Relaxed structures: I4/mmm In(110) on Fd-3m ZrMo2(100)

5 cells of In(110) on 2 of ZrMo2(100), with [1-13] along [001]; the film is strained by +2.6% and +1.7% in the plane and −3.5% along its normal. The learned potential PET-MAD placed the film on the substrate, for up to three pairs of terminations. DFT then relaxed up to 6 Å on each side of the interface, with the rest of the substrate held and the rest of the film rigid, and the same atoms of each slab alone.

The interface (In25Mo28Zr14), relaxed in r2SCAN+rVV10:
67
Lattice="5.3648 5.3648 0 -5.3648 5.3648 0 0 0 36" pbc="T T F"
Zr 0.044 2.687 6.545
Zr 0.044 8.051 6.545
Mo -2.663 4.118 7.313
Mo 2.701 4.118 7.313
Mo -2.675 6.612 7.313
Mo 2.69 6.612 7.313
Zr -5.351 5.365 8.197
Zr 0.014 5.365 8.197
Mo -1.334 2.682 9.117
Mo 1.35 2.682 9.129
Mo -1.334 8.047 9.117
Mo 1.35 8.047 9.129
Zr -2.677 5.365 10.057
Zr 2.687 5.365 10.057
Mo 0.001 1.332 10.988
Mo 0.001 4.025 10.987
Mo 0.001 6.697 10.988
Mo 0.001 9.39 10.987
Zr -2.682 2.682 11.937
Zr 2.682 2.682 11.937
Mo -4.024 5.365 12.886
Mo -1.341 5.365 12.886
Mo 1.341 5.365 12.886
Mo 4.024 5.365 12.886
Zr -0.001 2.684 13.834
Zr 0.002 8.047 13.837
Mo -2.681 4.038 14.794
Mo 2.677 4.035 14.782
Mo -2.681 6.69 14.792
Mo 2.677 6.702 14.78
Zr 0.002 0.003 15.749
Zr -0.006 5.367 15.773
Mo -1.335 2.699 16.67
Mo 1.323 2.667 16.661
Mo -1.329 8.046 16.656
Mo 1.323 8.061 16.682
Zr 2.677 5.373 17.543
Zr -2.692 5.359 17.613
Mo -0.006 1.282 18.563
Mo 0.032 4.073 18.631
Mo -0.008 6.672 18.621
Mo -0.075 9.474 18.572
In 2.683 2.701 19.197
In 2.699 8.026 19.227
In 1.905 5.399 20.589
In -1.432 5.356 20.738
In -4.379 5.321 20.896
In 0.042 2.732 21.324
In -0.164 8.021 21.302
In -2.708 2.975 22.569
In 3.495 4.753 22.967
In -2.869 6.951 23.006
In 0.241 0.465 25.166
In 1.314 3.684 25.166
In -1.905 4.757 25.166
In 2.387 6.902 25.166
In -0.832 7.976 25.166
In -0.831 2.605 27.42
In 3.461 4.751 27.42
In 0.242 5.824 27.42
In -2.977 6.897 27.42
In 1.315 9.043 27.42
In 0.242 0.463 29.675
In 1.315 3.682 29.675
In -1.904 4.755 29.675
In 2.388 6.901 29.675
In -0.831 7.974 29.675

The strained slab of I4/mmm In(110) alone (In25), relaxed in r2SCAN+rVV10:
25
Lattice="5.3648 5.3648 0 -5.3648 5.3648 0 0 0 22.4" pbc="T T F"
In 0.129 0.358 6.494
In 1.217 3.577 6.48
In -2.002 4.636 6.48
In 2.28 6.801 6.488
In -0.939 7.878 6.481
In -0.916 2.521 8.879
In 3.363 4.667 8.882
In 0.146 5.738 8.865
In -3.064 6.804 8.86
In 1.222 8.958 8.875
In 0.19 0.414 11.213
In 1.263 3.632 11.213
In -1.956 4.705 11.213
In 2.336 6.851 11.213
In -0.883 7.924 11.213
In -0.882 2.554 13.467
In 3.41 4.7 13.467
In 0.191 5.773 13.467
In -3.028 6.846 13.467
In 1.264 8.992 13.467
In 0.191 0.412 15.722
In 1.264 3.631 15.722
In -1.955 4.704 15.722
In 2.337 6.85 15.722
In -0.882 7.923 15.722

The interface (In25Mo28Zr14), relaxed in r2SCAN+rVV10:
67
Lattice="5.3648 5.3648 0 -5.3648 5.3648 0 0 0 35.84" pbc="T T F"
Mo -2.675 4.184 6.62
Mo 2.69 4.184 6.62
Mo -2.682 6.521 6.617
Mo 2.683 6.521 6.617
Zr -5.359 5.365 7.438
Zr 0.006 5.365 7.438
Mo -1.332 2.683 8.311
Mo 1.35 2.686 8.311
Mo -1.332 8.048 8.311
Mo 1.35 8.051 8.311
Zr -2.676 5.366 9.311
Zr 2.689 5.366 9.311
Mo 0.004 1.341 10.194
Mo 0.004 4.02 10.199
Mo 0.004 6.706 10.194
Mo 0.004 9.385 10.199
Zr -2.68 2.683 11.157
Zr -2.68 8.047 11.157
Mo -4.024 5.365 12.106
Mo -1.341 5.365 12.106
Mo 1.341 5.365 12.106
Mo 4.024 5.365 12.106
Zr 0 2.682 13.054
Zr 0 8.047 13.054
Mo -2.687 4.033 14.013
Mo 2.679 4.021 13.997
Mo -2.688 6.702 14.012
Mo 2.68 6.712 13.997
Zr -0.007 5.368 14.944
Zr 5.353 5.368 14.955
Mo -1.352 2.701 15.909
Mo 1.331 2.666 15.902
Mo -1.35 8.034 15.908
Mo 1.339 8.074 15.907
Zr 2.663 5.364 16.734
Zr -2.693 5.37 16.862
Mo 0.042 6.646 17.745
Mo -0.07 1.29 17.782
Mo 0.037 4.094 17.759
Mo -0.062 9.456 17.781
Zr -2.686 2.756 18.637
Zr -2.71 7.988 18.607
In 3.258 5.352 19.61
In -1.297 5.39 19.849
In -4.08 5.378 19.921
In 0.036 2.68 20.325
In 0.017 8.063 20.268
In 2.25 6.934 21.926
In 2.113 3.828 22.065
In -1.461 3.949 22.553
In -5.064 5.305 22.786
In -0.996 7.134 22.773
In -0.812 1.94 24.896
In 3.479 4.085 24.896
In 0.261 5.159 24.896
In -2.958 6.231 24.896
In 1.334 8.377 24.896
In 1.335 3.007 27.15
In -1.884 4.08 27.15
In -5.103 5.153 27.15
In 2.408 6.226 27.15
In -0.811 7.299 27.15
In -0.811 1.938 29.405
In 3.481 4.084 29.405
In 0.262 5.157 29.405
In -2.957 6.23 29.405
In 1.335 8.376 29.405
